Relaxed structures: I41/amd YSi2(103) on P4/nmm LaCuOSe(101)

2 cells of YSi2(103) on 2 of LaCuOSe(101), with [010] along [010]; the film is strained by +2.5% and +2.3% in the plane and −2.1% along its normal. The learned potential PET-MAD placed the film on the substrate, for up to three pairs of terminations. DFT then relaxed up to 6 Å on each side of the interface, with the rest of the substrate held and the rest of the film rigid, and the same atoms of each slab alone.

The interface (20 Cu, 20 La, 20 O, 20 Se, 32 Si and 16 Y atoms), relaxed in r2SCAN+rVV10:
128
Lattice="4.0426 0 0 0 19.2742 0 0 0 43.2" pbc="T T F"
Se 0.004 3.301 6.699
Se 0.004 12.938 6.699
O 4.041 6.851 7.317
O 4.041 16.488 7.317
Cu 2.025 2.529 7.645
Cu 2.025 12.166 7.645
La 2.013 5.767 7.742
La 2.013 15.404 7.742
La 4.04 8.778 8.614
La 4.04 18.415 8.614
O 2.02 7.721 9.081
O 2.02 17.358 9.081
Cu 0.005 2.937 9.185
Cu 0.005 12.574 9.185
Se 2.027 1.472 9.807
Se 2.027 11.109 9.807
Se 0 5.095 10.341
Se 0 14.732 10.341
Cu 2.02 3.709 10.934
O 0 8.502 10.934
Cu 2.02 13.347 10.934
O 0 18.139 10.934
La 2.021 7.404 11.482
La 2.021 17.041 11.482
La 0 0.853 12.264
La 0 10.49 12.264
Cu 0 4.55 12.782
O 2.021 9.368 12.782
Cu 0 14.187 12.782
O 2.021 19.006 12.782
Se 2.021 3.215 13.399
Se 2.021 12.852 13.399
Se 0 6.732 14
Se 0 16.369 14
O 0 0.579 14.617
Cu 2.021 5.398 14.617
O 0 10.216 14.617
Cu 2.021 15.035 14.617
La 2.021 9.095 15.136
La 2.021 18.732 15.136
La 0 2.549 15.934
La 0 12.186 15.934
O 2.021 1.427 16.452
Cu 0 6.246 16.452
O 2.021 11.064 16.452
Cu 0 15.883 16.452
Se 2.021 4.911 17.069
Se 2.021 14.548 17.069
Se 0 8.428 17.67
Se 0 18.065 17.67
O 0 2.275 18.287
Cu 2.021 7.093 18.287
O 0 11.912 18.287
Cu 2.021 16.731 18.287
La 2.021 1.153 18.805
La 2.021 10.79 18.805
La 0.119 4.214 19.645
La 3.927 13.851 19.646
Cu 0.105 7.913 20.105
Cu 3.942 17.551 20.107
O 2.145 3.118 20.157
O 1.901 12.755 20.157
Se 2.153 6.55 20.769
Se 1.894 16.19 20.771
Se 0.119 0.517 21.252
Se 3.929 10.153 21.252
Cu 1.97 8.812 21.697
Cu 2.077 18.452 21.703
O 0.254 3.914 22.04
O 3.793 13.549 22.04
La 2.293 2.754 22.518
La 1.754 12.387 22.519
La 0.354 5.81 23.39
La 3.693 15.442 23.393
Cu 0.685 0.213 23.907
Cu 3.38 9.85 23.902
O 2.403 4.699 23.952
Se 1.351 8.578 24.046
O 1.647 14.331 23.953
Se 2.715 18.218 24.048
Si 0.709 2.036 25.278
Si 3.35 11.672 25.276
Y 2.76 4.094 26.101
Si 2.994 7.273 26.112
Y 1.299 13.729 26.102
Si 1.071 16.91 26.109
Y 2.879 0.04 26.698
Y 1.183 9.677 26.697
Si 0.939 6.273 26.873
Si 3.126 15.907 26.869
Si 0.845 2.198 27.557
Si 3.219 11.834 27.555
Si 0.896 4.474 28.343
Si 3.166 14.11 28.343
Si 0.971 0.39 29.052
Si 3.092 10.027 29.052
Y 3.034 6.719 29.169
Y 1.03 16.355 29.168
Si 1.056 8.987 29.8
Y 1.087 12.302 29.85
Si 3.006 18.623 29.8
Y 2.978 2.664 29.85
Si 1.024 4.855 30.621
Si 3.045 14.492 30.621
Si 1.021 7.138 31.303
Si 3.042 16.775 31.303
Y 3.04 9.433 32.036
Y 1.018 19.07 32.036
Si 1.022 3.025 32.101
Si 3.043 12.662 32.101
Si 3.042 2.05 32.791
Y 3.043 5.274 32.814
Si 1.021 11.687 32.791
Y 1.021 14.912 32.814
Si 1.024 7.556 33.57
Si 3.045 17.194 33.57
Si 3.038 0.239 34.28
Si 1.016 9.876 34.28
Y 1.013 2.48 35.133
Y 3.034 12.117 35.133
Si 1.021 5.816 35.189
Si 3.042 15.453 35.189
Y 3.041 8.144 35.694
Y 1.019 17.781 35.694
Si 3.042 4.804 35.938
Si 1.02 14.441 35.938
Si 3.039 0.575 36.54
Si 1.017 10.212 36.54

The strained slab of I41/amd YSi2(103) alone (32 Si and 16 Y atoms), relaxed in r2SCAN+rVV10:
48
Lattice="4.0426 0 0 0 19.2742 0 0 0 25.6" pbc="T T F"
Si 1.03 1.936 7.257
Si 3.051 11.574 7.257
Si 3.052 7.36 7.778
Si 1.031 16.997 7.777
Y 3.052 4.022 8.091
Y 1.03 13.66 8.091
Si 1.03 6.347 8.532
Si 3.052 15.985 8.534
Y 3.051 0.054 8.679
Y 1.03 9.691 8.679
Si 1.031 2.312 9.502
Si 3.052 11.95 9.502
Si 1.03 4.639 10.174
Si 3.052 14.276 10.174
Si 1.03 0.439 10.94
Y 3.052 6.855 10.948
Si 3.051 10.076 10.94
Y 1.031 16.493 10.948
Y 3.052 2.737 11.738
Si 1.03 9.097 11.684
Y 1.031 12.374 11.739
Si 3.051 18.734 11.685
Si 1.033 4.958 12.474
Si 3.054 14.595 12.474
Si 1.03 7.24 13.156
Si 3.051 16.877 13.156
Y 3.049 9.536 13.889
Y 1.028 19.173 13.889
Si 1.032 3.128 13.954
Si 3.053 12.765 13.954
Si 3.051 2.153 14.644
Si 1.03 11.79 14.644
Y 3.052 5.377 14.667
Y 1.031 15.014 14.667
Si 1.033 7.659 15.423
Si 3.054 17.296 15.423
Si 3.047 0.342 16.133
Si 1.026 9.979 16.133
Y 1.022 2.583 16.986
Si 1.03 5.919 17.041
Y 3.044 12.22 16.986
Si 3.051 15.556 17.041
Y 3.05 8.246 17.547
Y 1.029 17.884 17.547
Si 3.051 4.907 17.791
Si 1.03 14.544 17.791
Si 3.048 0.678 18.393
Si 1.027 10.315 18.393

The interface (20 Cu, 20 La, 20 O, 20 Se, 32 Si and 16 Y atoms), relaxed in r2SCAN+rVV10:
128
Lattice="4.0426 0 0 0 19.2742 0 0 0 43.2" pbc="T T F"
La 0.003 8.889 6.646
La 0.003 18.526 6.646
O 2.025 7.917 6.899
O 2.025 17.554 6.899
Se 2.027 1.628 7.387
Se 2.027 11.265 7.387
Cu 0.007 2.868 7.578
Cu 0.007 12.505 7.578
Se 0.003 5.173 8.138
Se 0.003 14.81 8.138
O 0.003 8.547 8.819
O 0.003 18.184 8.819
Cu 2.025 3.904 8.882
Cu 2.025 13.541 8.882
La 2.022 7.362 9.276
La 2.022 17 9.276
La 0 0.87 10.178
La 0 10.507 10.178
Cu 0.009 4.587 10.561
O 2.023 9.367 10.631
Cu 0.009 14.224 10.561
O 2.023 19.005 10.631
Se 2.027 3.224 11.259
Se 2.027 12.861 11.259
Se 0 6.732 11.856
Se 0 16.369 11.856
O 0 0.579 12.473
Cu 2.021 5.398 12.473
O 0 10.216 12.473
Cu 2.021 15.035 12.473
La 2.021 9.095 12.991
La 2.021 18.732 12.991
La 0 2.549 13.789
La 0 12.186 13.789
O 2.021 1.427 14.308
Cu 0 6.246 14.308
O 2.021 11.064 14.308
Cu 0 15.883 14.308
Se 2.021 4.911 14.924
Se 2.021 14.548 14.924
Se 0 8.428 15.526
Se 0 18.065 15.526
O 0 2.275 16.142
Cu 2.021 7.093 16.142
O 0 11.912 16.142
Cu 2.021 16.731 16.142
La 2.021 1.153 16.661
La 2.021 10.79 16.661
La 0 4.244 17.459
La 0 13.882 17.459
O 2.021 3.123 17.977
Cu 0 7.941 17.977
O 2.021 12.76 17.977
Cu 0 17.578 17.977
Se 2.021 6.607 18.594
Se 2.021 16.244 18.594
Se 3.987 0.486 19.129
Se 0.054 10.123 19.128
O 3.986 3.991 19.837
Cu 2.095 8.792 19.821
O 0.054 13.628 19.837
Cu 1.946 18.429 19.82
La 1.97 2.803 20.303
La 2.069 12.439 20.303
La 3.917 5.972 21.184
La 0.118 15.608 21.185
Cu 0.07 9.491 21.54
Cu 3.963 19.128 21.541
O 1.902 4.813 21.66
O 2.134 14.45 21.661
Se 2.08 8.271 22.222
Se 1.953 17.908 22.221
Se 3.976 1.954 22.812
Se 0.057 11.591 22.811
La 1.668 4.145 23.806
O 3.745 5.579 23.779
La 2.364 13.781 23.807
O 0.288 15.215 23.779
Cu 3.25 9.567 24.116
Cu 0.776 19.203 24.116
Si 1.223 9.034 25.269
Si 2.803 18.669 25.268
Y 3.434 6.746 25.558
Y 0.593 16.381 25.559
Si 3.223 3.418 26.399
Si 0.802 13.055 26.398
Y 0.962 1.163 26.946
Si 1.219 4.648 26.867
Y 3.061 10.802 26.948
Si 2.805 14.284 26.867
Si 1.108 8.625 27.57
Si 2.915 18.262 27.57
Si 1.081 6.371 28.395
Si 2.94 16.008 28.395
Si 3.016 0.72 29.161
Si 1.005 10.357 29.161
Y 3.063 4.096 29.261
Y 0.959 13.732 29.261
Si 0.992 1.787 29.881
Y 3.045 8.137 29.893
Si 3.028 11.424 29.882
Y 0.978 17.774 29.893
Si 1.003 5.921 30.69
Si 3.024 15.558 30.69
Si 1 3.638 31.372
Si 3.021 13.276 31.372
Y 3.019 1.343 32.105
Y 0.997 10.98 32.105
Si 1.001 7.751 32.17
Si 3.022 17.388 32.17
Y 3.022 5.502 32.883
Si 3.021 8.726 32.86
Y 1 15.139 32.883
Si 1 18.363 32.86
Si 1.003 3.22 33.639
Si 3.024 12.857 33.639
Si 0.996 0.9 34.349
Si 3.017 10.537 34.349
Y 0.992 8.296 35.202
Y 3.013 17.933 35.202
Si 1 4.96 35.257
Si 3.021 14.597 35.257
Y 3.02 2.632 35.763
Y 0.998 12.269 35.763
Si 3.021 5.972 36.007
Si 0.999 15.609 36.007
Si 0.997 0.564 36.609
Si 3.018 10.201 36.609
